Relaxed structures from a DFT study of these cases:
- Sn on Ga's site near the interface of amorphous Al2O3 on amorphous InGa3Zn2O8
- Sn on Ga's site with added H near the interface of amorphous Al2O3 on amorphous InGa3Zn2O8

They can include metastable forms and reference structures, such as a clean host or a free molecule. Learned potentials proposed many of the starting structures, and made any amorphous part.

A periodic cell (Al52Ga29HIn10O158SnZn20, charge +2), relaxed in HSE06:
271
Lattice="11 0 0 0 11 0 0 0 25.3497" pbc="T T T"
Ga 8.364 3.915 0.212
O 7.859 9.374 0.228
O 0.279 9.906 0.281
In 2.53 3.903 0.403
Zn 7.473 0.298 0.66
Zn 3.588 0.692 0.666
O 5.602 7.205 0.694
Ga 5.544 5.245 0.931
Ga 9.584 9.096 0.918
Ga 3.449 7.338 0.977
O 3.69 5.468 1.129
O 8.947 5.474 1.137
O 5.803 3.19 1.197
In 10.974 6.192 1.216
O 1.52 7.715 1.174
O 8.982 2.852 1.606
Zn 10.93 2.897 1.648
O 0.365 1.012 1.724
O 2.98 2.314 1.677
O 3.289 10.139 1.754
Zn 1.454 9.673 1.879
O 6.28 0.361 2.197
O 8.993 10.534 2.163
O 0.744 4.497 2.342
O 9.878 7.8 2.315
Ga 6.048 2.104 2.613
Zn 8.312 6.441 2.734
O 5.998 5.518 2.766
O 3.939 7.827 2.756
Ga 10.325 0.388 3.098
O 7.246 8.012 3.087
Zn 8.633 3.727 3.231
Ga 5.621 7.288 3.3
In 7.303 10.014 3.448
Ga 2.821 2.028 3.455
Ga 3.865 9.915 3.457
O 0.388 9.84 3.592
O 4.653 2.562 3.854
Zn 4.748 4.596 3.855
O 0.944 6.75 3.911
O 7.279 2.459 3.953
Ga 10.699 8.094 3.951
Ga 1.258 4.847 4.072
O 2.875 0.377 4.161
O 10.037 1.764 4.317
O 8.707 5.268 4.282
Zn 2.793 7.162 4.271
O 5.434 9.797 4.398
O 1.764 2.98 4.58
O 3.111 5.238 4.681
O 2.977 8.925 5.027
O 8.502 10.67 5.04
Zn 1.601 10.333 5.114
Ga 8.335 1.538 5.201
O 5.198 7.228 5.152
Ga 5.492 2.519 5.543
O 5.909 4.314 5.588
O 10.021 8.04 5.631
Zn 10.738 2.92 5.824
O 0.53 4.722 5.821
Ga 4.645 8.844 5.918
O 6.682 1.295 6.207
In 7.824 4.994 6.163
Zn 4.805 5.859 6.396
O 8.795 2.896 6.481
In 2.453 3.895 6.506
Zn 10.745 6.357 6.564
O 4.071 2.478 6.741
In 9.108 9.567 6.723
O 0.617 10.283 6.727
O 4.577 10.438 6.957
Ga 6.337 10.864 7.293
O 7.083 9.213 7.373
O 0.975 2.528 7.464
O 9.158 5.785 7.458
O 1.317 7.063 7.503
O 6.303 5.983 7.67
Zn 1.424 0.656 7.762
O 3.637 5.109 7.762
O 4.249 8.063 7.795
Ga 0.851 8.753 7.817
O 8.909 0.289 8.094
Ga 4.429 1.894 8.432
In 8.047 2.21 8.431
O 10.104 8.846 8.474
Ga 3.783 9.792 8.528
O 6.094 1.077 8.741
Zn 2.824 6.678 8.739
O 3.124 0.692 8.82
In 6.163 7.767 8.757
Ga 5.422 4.803 8.933
O 2.037 9.444 9.005
O 7.109 3.949 9.053
Ga 0.389 2.768 9.23
Zn 8.816 5.043 9.163
O 9.659 3.212 9.541
O 4.469 3.263 9.649
O 0.306 0.893 9.7
Ga 9.635 10.986 9.799
O 1.585 3.99 9.913
Ga 9.472 7.963 9.935
O 5.207 9.7 9.892
O 4.9 6.276 10.013
O 7.712 7.556 10.062
Zn 1.989 0.015 10.371
O 9.921 6.239 10.414
Zn 6.325 0.429 10.618
O 8.238 1.029 10.58
H 4.583 9.528 10.646
O 2.021 6.905 10.659
Ga 3.078 3.36 10.848
O 9.898 9.525 10.982
In 0.635 5.414 11.236
O 3.09 9.771 11.412
O 2.451 1.737 11.506
Zn 7.964 6.278 11.625
In 9.155 2.599 11.707
Ga 4.552 6.294 11.823
Ga 2.257 8.235 11.933
O 10.964 3.544 12.122
O 8.177 4.436 12.146
O 3.64 4.629 12.072
O 5.333 1.036 12.153
O 6.215 6.86 12.447
Zn 3.656 0.222 12.606
O 10.298 1.015 12.807
Ga 1.055 1.567 12.787
Ga 10.029 9.232 12.83
O 8.736 7.846 12.893
O 3.591 7.429 12.977
O 0.719 8.37 13.061
O 0.567 5.692 13.325
O 1.95 0.074 13.515
Ga 6.217 1.88 13.492
O 8.057 2.098 13.645
Sn 6.989 8.171 13.742
O 6.019 3.686 13.759
Zn 4.11 4.095 13.824
Al 7.83 4.133 13.846
Al 0.148 4.086 13.911
O 6.621 10.076 13.86
O 1.393 2.81 14.034
Al 0.672 7.089 14.338
O 9.694 10.028 14.453
Ga 9.445 0.949 14.595
O 9.504 4.062 14.633
O 7.486 5.699 14.778
Al 3.733 7.488 14.833
O 4.2 5.689 15.051
O 3.39 9.293 15.098
O 5.538 1.366 15.179
O 5.699 7.591 15.162
Al 2.034 10.481 15.15
O 2.097 6.808 15.27
O 10.317 7.308 15.431
Al 6.498 10.869 15.426
O 3.32 3.425 15.548
Al 5.862 5.756 15.69
O 10.561 1.928 15.847
Al 1.507 2.517 15.817
O 0.843 4.31 15.832
Al 8.773 6.474 15.804
Al 2.538 5.134 15.874
O 8.152 8.225 15.918
O 8.104 0.361 15.969
O 2.33 0.963 16.047
Al 9.963 9.037 15.991
O 0.702 9.668 16.021
Al 4.813 2.697 16.223
Al 9.825 3.546 16.404
O 5.858 4.122 16.531
O 5.748 9.781 16.549
Al 6.554 8.192 16.828
Al 4.079 9.35 16.758
O 8.143 2.855 16.993
O 9.013 5.159 16.963
O 4.096 7.641 17.05
O 6.747 6.372 17.203
Al 7.368 4.388 17.432
Al 8.035 1.201 17.537
O 2.634 5.307 17.613
O 2.925 10.206 17.632
O 4.38 1.941 17.701
O 1.621 2.583 17.764
Al 1.19 9.639 17.753
Al 2.755 1.03 17.927
O 10.212 9.138 18.027
O 10.407 3.477 18.197
Al 2.907 6.977 18.167
O 1.45 7.974 18.224
O 6.606 0.592 18.357
Al 1.284 4.337 18.375
O 9.465 0.845 18.493
O 6.953 8.522 18.509
O 0.969 0.221 18.573
Al 0.017 1.82 18.551
O 0.209 5.729 18.585
Al 9.562 5.059 18.972
Al 7.341 6.816 18.989
Al 10.838 7.428 18.958
O 7.598 4.791 19.128
O 9.089 6.868 19.063
Al 5.214 1.529 19.241
Al 9.563 10.274 19.331
Al 6.458 10.023 19.486
O 4.767 9.353 19.598
O 3.46 0.921 19.683
O 3.53 6.795 19.782
O 6.05 2.895 20.144
O 1.976 4.253 20.083
O 6.03 6.43 20.114
O 0.58 1.907 20.248
O 8.086 10.144 20.225
Al 1.093 0.156 20.469
O 5.785 0.447 20.647
Al 6.21 4.685 20.561
Al 4.975 7.84 20.604
O 2.181 9.73 20.584
O 9.878 4.709 20.686
O 0.274 7.486 20.672
O 10.556 10.31 20.75
Al 3.853 10.448 20.68
Al 3.031 5.499 20.845
Al 1.403 3.034 21.257
O 4.451 4.589 21.404
O 6.36 8.687 21.448
Al 6.67 1.799 21.494
Al 1.811 8.153 21.531
Al 0.14 5.825 21.553
O 1.894 6.267 21.941
O 3.691 8.224 21.868
Al 7.726 9.613 21.88
O 8.342 2.36 21.965
O 7.269 4.88 22.041
Al 8.952 4.214 22.145
O 1.097 0.408 22.261
O 2.771 2.447 22.264
O 0.515 4 22.393
O 3.993 10.93 22.483
Al 10.723 10.184 22.578
Al 4.22 3.373 22.669
O 9.194 9.068 22.709
O 7.206 0.13 22.836
O 9.871 6.033 22.78
O 5.706 2.435 22.85
Al 2.564 0.819 23.038
O 0.904 8.834 23.032
Al 6.656 5.782 23.441
O 5.095 6.425 23.397
Al 8.552 1.399 23.464
Al 9.335 7.485 23.54
Al 4.288 7.934 23.473
Al 5.467 10.832 23.498
O 10.04 0.489 23.864
O 9.328 3.75 23.933
O 7.658 7.134 24.013
Al 0.092 3.977 24.063
O 5.492 9.156 24.082
O 4.117 3.481 24.426
O 2.971 8.048 24.635
O 2.156 0.555 24.691
Al 5.769 2.591 24.769
O 6.697 4.603 24.825
Al 1.132 8.403 24.774
O 5.199 0.851 24.914
O 7.589 1.927 24.864
O 0.975 5.159 25.006
O 10.343 7.718 24.985
Al 6.652 8.206 25.039
O 0.573 2.606 25.065
Al 0.448 0.762 25.212

A periodic cell (Al52Ga29HIn10O158SnZn20, charge +2), relaxed in HSE06:
271
Lattice="11 0 0 0 11 0 0 0 25.3497" pbc="T T T"
Ga 8.362 3.855 0.202
O 7.849 9.322 0.213
O 0.322 9.864 0.252
In 2.585 3.855 0.374
Zn 7.349 0.244 0.5
Zn 3.638 0.606 0.661
O 5.633 7.132 0.652
Ga 9.609 9.059 0.873
Ga 5.573 5.197 0.974
O 8.969 5.434 0.999
Ga 3.483 7.295 1.019
O 3.719 5.419 1.113
O 5.862 3.154 1.189
In 10.993 6.154 1.16
O 1.544 7.665 1.168
O 9.091 2.745 1.475
O 3.049 2.253 1.646
Zn 0.031 2.846 1.589
O 0.439 0.961 1.712
O 3.346 10.002 1.688
Zn 1.487 9.619 1.867
O 9.058 10.459 2.109
O 6.328 0.336 2.151
O 0.757 4.476 2.28
O 9.883 7.734 2.255
Ga 6.05 2.063 2.625
Zn 8.316 6.319 2.631
O 5.986 5.462 2.837
O 3.995 7.732 2.818
Ga 10.361 0.32 3.067
Zn 8.833 3.385 3.212
O 7.288 7.874 3.163
In 7.368 9.916 3.31
Ga 2.837 1.964 3.426
Ga 3.892 9.779 3.413
Ga 5.649 7.208 3.489
O 0.429 9.783 3.557
O 4.661 2.512 3.882
Zn 4.743 4.533 3.938
O 0.977 6.752 3.92
Ga 10.693 8.055 3.897
O 7.28 2.397 3.971
Ga 1.212 4.845 4.014
O 2.928 0.289 4.071
O 8.845 5.067 4.053
O 9.941 1.731 4.219
O 5.515 9.701 4.279
Zn 2.824 7.113 4.426
O 1.699 2.897 4.494
O 3.056 5.161 4.605
O 8.549 10.558 4.936
O 3.116 8.892 5.059
Zn 1.691 10.246 5.09
Ga 8.22 1.358 5.227
O 5.211 7.144 5.362
O 9.924 7.962 5.531
Ga 5.46 2.382 5.603
Zn 10.809 2.74 5.692
O 5.94 4.217 5.697
O 0.406 4.651 5.722
In 7.956 4.728 5.851
Ga 4.916 8.943 5.89
O 6.569 1.052 6.185
O 8.759 2.744 6.441
In 2.375 3.876 6.404
Zn 10.643 6.309 6.493
In 8.852 9.365 6.624
O 0.56 10.361 6.581
O 3.99 2.47 6.722
Zn 4.925 5.706 6.68
O 6.823 9.011 7.092
O 4.512 10.239 7.14
O 8.935 5.772 7.244
O 0.999 2.429 7.339
O 1.137 7.169 7.403
O 3.337 5.17 7.619
Zn 1.605 0.562 7.672
Ga 0.679 8.867 7.71
Ga 6.288 10.782 7.695
O 8.471 0.131 8.107
O 6.096 5.851 8.199
In 8.027 2.268 8.404
O 9.928 8.867 8.378
Ga 4.365 2.05 8.456
Zn 2.646 6.721 8.502
O 6.074 1.434 8.716
O 4.116 7.942 8.717
O 1.877 9.638 8.841
O 3.17 0.769 8.921
In 6.173 7.858 8.879
Ga 3.8 9.765 8.9
Ga 0.343 2.731 9.059
Zn 8.737 5.331 9.079
O 9.682 3.359 9.283
O 0.145 0.908 9.536
O 5.741 9.969 9.482
O 7.335 3.907 9.639
Ga 5.692 4.729 9.598
Ga 9.501 0.012 9.721
O 4.372 3.379 9.749
O 1.497 3.896 9.903
O 7.805 7.319 10.003
Ga 9.505 8.008 9.989
O 10.213 6.333 10.055
Zn 1.775 0.07 10.285
O 8.248 1.203 10.535
Zn 6.348 0.481 10.59
O 2.222 6.802 10.813
Ga 2.915 3.224 10.883
O 5.377 5.945 10.942
O 9.886 9.599 10.889
O 3.082 9.822 11.128
In 0.549 5.336 11.176
In 8.779 3.09 11.336
O 2.324 1.609 11.509
Ga 3.757 6.138 11.701
Zn 7.269 6.517 11.76
Ga 2.283 8.404 11.92
O 10.636 3.59 12.088
O 5.412 0.997 12.177
O 3.208 4.451 12.221
O 8.023 4.802 12.264
Zn 3.739 0.172 12.437
O 6.258 8.121 12.437
H 5.304 8.018 12.6
Ga 10.12 9.594 12.841
O 10.413 0.544 12.878
Ga 1.06 1.326 12.887
O 8.797 8.2 12.936
O 3.645 7.541 12.951
O 0.741 8.471 12.974
O 0.582 5.699 13.231
O 2.144 10.951 13.523
Ga 6.331 1.589 13.674
O 8.176 2.178 13.664
O 6.034 3.489 13.686
Zn 4.243 4.044 13.793
Al 0.04 4.106 13.807
Al 7.742 4.117 13.874
O 1.207 2.755 13.954
Sn 7.281 8.786 14.05
Al 0.689 7.139 14.2
O 6.652 10.615 14.31
O 9.569 10.037 14.633
Ga 9.39 0.966 14.686
O 9.471 4.395 14.664
O 7.373 5.643 14.83
Al 3.785 7.532 14.842
O 4.237 5.736 14.951
O 3.488 9.3 15.146
O 2.108 6.838 15.153
O 5.789 7.718 15.176
Al 2.14 10.464 15.204
O 10.363 7.311 15.324
O 5.465 1.53 15.378
O 3.233 3.489 15.482
Al 8.911 6.296 15.532
Al 5.825 5.881 15.726
O 10.521 2.051 15.824
Al 1.437 2.557 15.76
O 0.788 4.345 15.775
Al 2.495 5.174 15.783
O 8.204 8.186 15.93
O 2.263 1.01 16.023
Al 10.012 8.99 16.025
O 0.757 9.631 15.999
Al 6.449 0.238 16.099
O 8.207 0.519 16.14
Al 4.713 2.852 16.296
Al 9.886 3.711 16.393
O 5.781 4.233 16.575
Al 4.115 9.303 16.829
O 5.777 9.764 16.76
O 8.198 3.076 16.894
Al 6.639 8.186 16.878
O 9.061 5.326 17.001
O 4.041 7.583 17.022
O 6.689 6.395 17.283
Al 7.354 4.556 17.373
O 2.587 5.311 17.537
Al 8.148 1.494 17.584
O 2.921 10.242 17.575
O 1.563 2.61 17.741
Al 1.196 9.649 17.737
O 4.209 2.115 17.765
O 6.52 0.985 17.945
Al 2.699 1.076 17.904
O 10.211 9.166 18.02
O 10.411 3.544 18.202
Al 2.863 6.947 18.155
O 1.446 8.001 18.264
Al 1.278 4.357 18.361
O 0.945 0.231 18.546
O 9.458 0.973 18.605
Al 0.028 1.879 18.564
O 0.241 5.771 18.625
O 7.01 8.479 18.576
Al 9.575 5.102 18.96
Al 7.357 6.776 19.046
Al 10.832 7.456 19.013
Al 5.218 1.567 19.145
O 7.612 4.797 19.117
O 9.102 6.886 19.184
Al 9.561 10.333 19.311
O 4.696 9.222 19.57
O 3.416 0.89 19.658
Al 6.426 9.734 19.725
O 3.514 6.723 19.76
O 1.999 4.218 20.052
O 0.596 1.894 20.249
O 6.089 2.83 20.162
O 6.029 6.381 20.163
O 8.095 10.184 20.212
Al 1.109 0.139 20.441
O 5.812 0.371 20.41
Al 6.228 4.615 20.551
Al 4.903 7.728 20.596
O 2.171 9.688 20.563
Al 3.831 10.417 20.591
O 9.91 4.693 20.664
O 0.269 7.474 20.729
O 10.563 10.301 20.734
Al 3.037 5.44 20.84
Al 1.452 3 21.233
O 6.395 8.713 21.312
O 4.463 4.534 21.381
Al 6.716 1.648 21.487
Al 1.815 8.123 21.537
Al 0.159 5.782 21.551
O 8.387 2.327 21.906
O 1.907 6.222 21.933
O 3.687 8.162 21.875
Al 7.778 9.623 21.883
O 7.297 4.83 22.029
Al 8.969 4.176 22.074
O 1.126 0.381 22.237
O 2.801 2.404 22.245
O 0.557 3.963 22.361
O 4.03 10.897 22.399
Al 4.261 3.31 22.634
Al 10.753 10.173 22.563
O 7.103 0.09 22.7
O 9.222 9.042 22.711
O 5.728 2.361 22.812
O 9.887 5.928 22.815
Al 2.603 0.772 22.998
O 0.938 8.822 23.031
O 5.122 6.38 23.325
Al 6.674 5.729 23.422
Al 5.469 10.775 23.447
Al 8.814 1.705 23.521
Al 9.361 7.431 23.514
Al 4.288 7.862 23.476
O 10.105 0.513 23.862
O 9.387 3.54 23.875
Al 0.157 3.928 24.028
O 7.673 7.102 23.954
O 5.51 9.093 24.027
O 4.161 3.421 24.396
O 2.998 7.986 24.648
O 2.227 0.485 24.658
Al 5.802 2.553 24.729
O 7.602 1.918 24.804
O 6.72 4.555 24.8
Al 1.173 8.369 24.766
O 5.264 0.777 24.899
O 10.373 7.687 24.946
O 0.677 2.559 25.021
O 1.014 5.116 24.968
Al 6.663 8.146 25.002
Al 0.523 0.708 25.197

A periodic cell (Al52Ga29HIn10O158SnZn20, charge +1, net moment 1 μB), relaxed in HSE06:
271
Lattice="11 0 0 0 11 0 0 0 25.3497" pbc="T T T"
Ga 8.38 3.918 0.217
O 7.871 9.37 0.236
O 0.292 9.91 0.287
In 2.54 3.899 0.399
Zn 7.501 0.302 0.665
Zn 3.611 0.69 0.667
O 5.633 7.2 0.736
Ga 5.554 5.238 0.928
Ga 9.595 9.093 0.924
Ga 3.449 7.33 0.977
O 3.699 5.465 1.127
O 5.809 3.182 1.196
O 8.958 5.473 1.152
In 10.98 6.193 1.219
O 1.524 7.716 1.178
O 8.988 2.85 1.613
Zn 10.933 2.9 1.649
O 0.371 1.016 1.732
O 2.987 2.311 1.674
O 3.289 10.147 1.761
Zn 1.457 9.672 1.89
O 6.285 0.347 2.185
O 8.998 10.535 2.165
O 0.749 4.497 2.339
O 9.882 7.797 2.321
Ga 6.048 2.088 2.608
O 3.937 7.826 2.746
O 6.003 5.496 2.767
Zn 8.321 6.424 2.759
Ga 10.329 0.387 3.105
O 7.256 7.998 3.104
Zn 8.631 3.701 3.251
Ga 5.623 7.274 3.268
Ga 2.815 2.014 3.449
In 7.301 10.003 3.447
Ga 3.858 9.909 3.465
O 0.384 9.833 3.598
O 4.65 2.537 3.848
Zn 4.75 4.575 3.853
O 0.947 6.744 3.907
O 7.277 2.429 3.95
Ga 10.699 8.084 3.962
Ga 1.258 4.839 4.072
O 2.856 0.366 4.167
O 10.022 1.757 4.325
O 8.691 5.242 4.306
Zn 2.801 7.15 4.263
O 5.433 9.794 4.393
O 1.759 2.97 4.568
O 3.108 5.225 4.663
O 2.974 8.917 5.016
O 8.504 10.646 5.041
O 5.183 7.212 5.121
Zn 1.595 10.315 5.132
Ga 8.318 1.511 5.214
Ga 5.472 2.486 5.545
O 5.892 4.28 5.585
O 9.997 8.003 5.63
Zn 10.696 2.917 5.84
O 0.513 4.702 5.811
Ga 4.648 8.828 5.912
O 6.661 1.258 6.201
In 7.793 4.971 6.191
Zn 4.776 5.846 6.365
O 8.766 2.865 6.494
In 2.426 3.849 6.501
Zn 10.716 6.321 6.582
O 4.046 2.439 6.729
In 9.081 9.53 6.729
O 0.57 10.233 6.722
O 4.562 10.427 6.948
Ga 6.323 10.841 7.31
O 7.049 9.176 7.358
O 0.932 2.496 7.451
O 9.141 5.737 7.484
O 1.299 7.022 7.507
O 6.269 5.969 7.646
O 3.617 5.07 7.719
O 4.219 8.045 7.748
Zn 1.351 0.615 7.771
Ga 0.807 8.703 7.828
O 8.851 0.249 8.105
Ga 4.391 1.859 8.426
In 8.018 2.193 8.459
O 10.057 8.782 8.475
Ga 3.74 9.768 8.5
O 6.061 1.056 8.747
Zn 2.823 6.638 8.738
O 3.077 0.664 8.796
In 6.115 7.74 8.758
Ga 5.369 4.777 8.9
O 7.061 3.938 9.026
O 1.998 9.42 8.989
Ga 0.348 2.749 9.224
Zn 8.757 5.046 9.217
O 9.623 3.2 9.543
O 4.423 3.236 9.631
O 0.256 0.864 9.672
Ga 9.581 10.963 9.817
O 1.564 3.966 9.869
O 4.769 6.254 9.938
O 5.162 9.661 9.852
Ga 9.398 7.933 9.955
O 7.648 7.474 10.07
Zn 1.948 -0.001 10.361
O 9.892 6.226 10.443
Zn 6.285 0.428 10.634
O 8.201 1.03 10.581
O 2.014 6.878 10.65
H 4.553 9.495 10.618
Ga 3.034 3.317 10.838
O 9.812 9.499 10.984
In 0.622 5.389 11.213
O 3.047 9.759 11.387
O 2.407 1.695 11.477
In 9.158 2.573 11.737
Ga 4.432 6.229 11.771
Zn 7.917 6.249 11.758
Ga 2.206 8.232 11.912
O 5.276 1.04 12.137
O 10.989 3.518 12.094
O 3.551 4.579 12.073
O 8.199 4.389 12.173
O 6.095 6.589 12.45
Zn 3.631 0.189 12.599
O 10.295 1.015 12.799
Ga 1.048 1.546 12.792
O 3.555 7.44 12.947
O 8.495 7.919 12.911
Ga 9.898 9.163 12.851
O 0.645 8.339 12.999
O 0.599 5.661 13.294
Sn 6.548 8.475 13.26
O 1.942 0.057 13.525
Ga 6.252 1.687 13.549
O 8.086 2.06 13.692
O 6.039 3.545 13.738
Zn 4.205 4.079 13.799
Al 0.166 4.065 13.887
Al 7.824 4.051 13.872
O 6.703 10.429 13.922
O 1.398 2.788 14.037
Al 0.699 7.069 14.284
O 9.732 10.041 14.453
Ga 9.464 0.946 14.622
O 9.54 4.016 14.614
O 7.521 5.6 14.812
Al 3.757 7.497 14.821
O 4.242 5.713 15.002
O 5.789 7.678 15.058
O 3.403 9.312 15.075
O 2.115 6.807 15.235
Al 2.036 10.489 15.166
O 5.564 1.418 15.304
O 10.341 7.311 15.333
O 3.33 3.452 15.539
Al 5.908 5.829 15.618
Al 6.553 10.967 15.574
Al 8.78 6.523 15.748
Al 1.525 2.524 15.822
O 0.856 4.315 15.831
Al 2.566 5.141 15.847
O 10.595 1.929 15.887
Al 9.983 9.026 15.96
O 8.192 0.378 16.065
O 2.351 0.97 16.058
O 8.312 8.255 16.106
O 0.714 9.673 16.054
Al 4.829 2.769 16.252
Al 9.877 3.591 16.391
O 5.86 4.192 16.528
O 5.767 9.797 16.569
Al 4.099 9.352 16.728
Al 6.658 8.244 16.758
O 9.07 5.219 16.945
O 8.179 2.916 16.989
O 4.087 7.637 16.977
O 6.767 6.427 17.162
Al 7.399 4.469 17.368
Al 8.101 1.281 17.578
O 2.647 5.32 17.592
O 2.966 10.21 17.641
O 4.379 2.01 17.733
O 1.646 2.601 17.77
Al 1.212 9.649 17.785
Al 2.779 1.046 17.931
Al 2.939 6.984 18.144
O 10.296 9.161 18.131
O 10.442 3.512 18.2
O 1.493 7.982 18.238
O 6.631 0.651 18.333
Al 1.297 4.363 18.364
O 6.949 8.562 18.488
O 1.014 0.249 18.589
O 9.491 0.887 18.57
Al 0.053 1.849 18.555
O 0.237 5.763 18.619
Al 7.361 6.865 18.947
Al 9.576 5.099 18.956
Al 10.857 7.471 18.971
O 7.611 4.83 19.087
O 9.106 6.901 19.085
Al 5.228 1.582 19.248
Al 6.484 10.089 19.407
Al 9.578 10.289 19.368
O 3.494 0.938 19.695
O 4.827 9.382 19.653
O 3.574 6.814 19.761
O 6.076 2.941 20.146
O 2.01 4.269 20.074
O 6.072 6.471 20.105
O 8.077 10.113 20.231
O 0.609 1.931 20.26
Al 1.107 0.181 20.485
Al 6.254 4.729 20.532
O 5.838 0.494 20.635
Al 5.018 7.86 20.631
O 2.199 9.751 20.597
O 9.885 4.728 20.68
O 0.282 7.526 20.691
Al 3.87 10.47 20.686
Al 3.056 5.525 20.823
O 10.56 10.357 20.789
Al 1.434 3.062 21.255
O 4.479 4.631 21.404
Al 6.689 1.847 21.489
Al 0.147 5.85 21.531
Al 1.826 8.167 21.536
O 6.354 8.631 21.605
O 1.905 6.275 21.919
O 3.698 8.213 21.878
Al 7.724 9.598 21.892
O 8.362 2.368 21.979
O 7.292 4.9 22.038
Al 8.978 4.237 22.148
O 1.125 0.424 22.28
O 2.8 2.471 22.266
O 0.525 4.009 22.392
O 4.023 10.943 22.484
Al 10.741 10.199 22.595
Al 4.246 3.41 22.665
O 9.208 9.076 22.72
O 9.89 6.048 22.776
O 7.224 0.118 22.86
O 5.73 2.469 22.852
Al 2.596 0.842 23.044
O 0.922 8.847 23.044
Al 6.673 5.787 23.445
Al 8.555 1.381 23.463
O 5.107 6.423 23.46
Al 9.347 7.493 23.542
Al 4.308 7.938 23.48
Al 5.49 10.819 23.508
O 10.054 0.495 23.877
O 9.344 3.782 23.943
O 7.678 7.129 24.038
Al 0.107 3.989 24.061
O 5.478 9.163 24.146
O 4.133 3.496 24.426
O 2.979 8.041 24.639
O 2.176 0.57 24.696
Al 5.786 2.6 24.764
O 6.713 4.597 24.828
Al 1.144 8.406 24.78
O 5.208 0.865 24.904
O 7.608 1.929 24.866
O 0.991 5.166 25.009
O 10.355 7.721 24.989
O 0.584 2.615 25.068
Al 6.662 8.199 25.057
Al 0.466 0.768 25.216
